Relaxed crystal structures

GeClF (Pnma), relaxed in r2SCAN+D4:
{"group": "Pnma", "cell": {"a": 9.764, "b": 5.472, "c": 4.689}, "sites": [["Ge", "4c", 0.0911, 0.25, 0.2384], ["Cl", "4c", 0.2786, 0.25, 0.9406], ["F", "4a", 0, 0, 0]]}

AsOCl (P212121), relaxed in r2SCAN+D4:
{"group": "P2_12_12_1", "cell": {"a": 5.439, "b": 4.505, "c": 10.961}, "sites": [["As", "4a", 0.0077, 0.9485, 0.1485], ["Cl", "4a", 0.6038, -0.0121, 0.1066], ["O", "4a", -0.0073, 1.0711, 0.3045]]}

SeCl2 (P212121), relaxed in r2SCAN+D4:
{"group": "P2_12_12_1", "cell": {"a": 6.677, "b": 5.398, "c": 9.649}, "sites": [["Se", "4a", 0.7532, 0.3127, 0.2836], ["Cl", "4a", 0.043, 0.4191, 0.3724], ["Cl", "4a", 0.5682, 0.6012, 0.3863]]}

SiOS (P212121), relaxed in r2SCAN+D4:
{"group": "P2_12_12_1", "cell": {"a": 4.775, "b": 5.714, "c": 7.665}, "sites": [["Si", "4a", 0.0048, 0.1964, 0.1157], ["O", "4a", 0.2568, 0.1535, -0.0238], ["S", "4a", 0.1934, 0.3727, 0.3283]]}

SbOF (P212121), relaxed in r2SCAN+D4:
{"group": "P2_12_12_1", "cell": {"a": 4.412, "b": 4.837, "c": 9.629}, "sites": [["Sb", "4a", -0.0241, 0.9981, 0.124], ["F", "4a", 0.5143, 0.9717, 0.1421], ["O", "4a", 0.9985, 0.1106, 0.3188]]}

AsOCl (P212121), relaxed in r2SCAN+rVV10:
{"group": "P2_12_12_1", "cell": {"a": 7.168, "b": 4.24, "c": 8.053}, "sites": [["As", "4a", 0.1229, 0.9248, 0.1556], ["Cl", "4a", 0.0124, 0.1643, 0.9283], ["O", "4a", 0.1004, 0.2487, 0.2947]]}

POBr (P212121), relaxed in r2SCAN+rVV10:
{"group": "P2_12_12_1", "cell": {"a": 5.498, "b": 4.432, "c": 11.14}, "sites": [["P", "4a", 0.0043, 0.9531, 0.1592], ["Br", "4a", 0.6027, 0.992, 0.1067], ["O", "4a", 0.9878, 0.1063, 0.2949]]}

PNS (P212121), relaxed in r2SCAN+D4:
{"group": "P2_12_12_1", "cell": {"a": 4.763, "b": 5.484, "c": 7.637}, "sites": [["P", "4a", 0.0092, 0.2171, 0.1021], ["N", "4a", 0.2642, 0.1279, 0.9843], ["S", "4a", 0.2128, 0.416, 0.2992]]}

AsSF (P212121), relaxed in r2SCAN+rVV10:
{"group": "P2_12_12_1", "cell": {"a": 5.619, "b": 4.155, "c": 9.872}, "sites": [["As", "4a", 0.131, 0.9541, 0.1285], ["F", "4a", 0.0007, 0.2381, 0.0151], ["S", "4a", 0.2378, 0.3092, 0.2926]]}

BSBr (P212121), relaxed in r2SCAN+rVV10:
{"group": "P2_12_12_1", "cell": {"a": 3.992, "b": 5.449, "c": 12.912}, "sites": [["B", "4a", 0.0777, 0.8799, 0.1997], ["S", "4a", 0.0871, 0.545, 0.1905], ["Br", "4a", 0.2707, 0.0148, 0.0764]]}
